Relaxed structures from a DFT study of the gas-phase abstraction SiH3CH3 + Br → SiH2CH3 + HBr

They can include metastable forms and fragments. Learned potentials proposed many of the starting structures.

A free molecule (1 C, 5 H and 1 Si atoms, doublet), relaxed in ωB97X-D3(BJ):
7
pbc="F F F"
C 0.675 -0.424 0.172
H 0.551 -1.489 0.421
H 1.52 -0.329 -0.527
H 0.934 0.117 1.098
Si -0.895 0.277 -0.576
H -2.053 0.134 0.354
H -0.732 1.714 -0.941
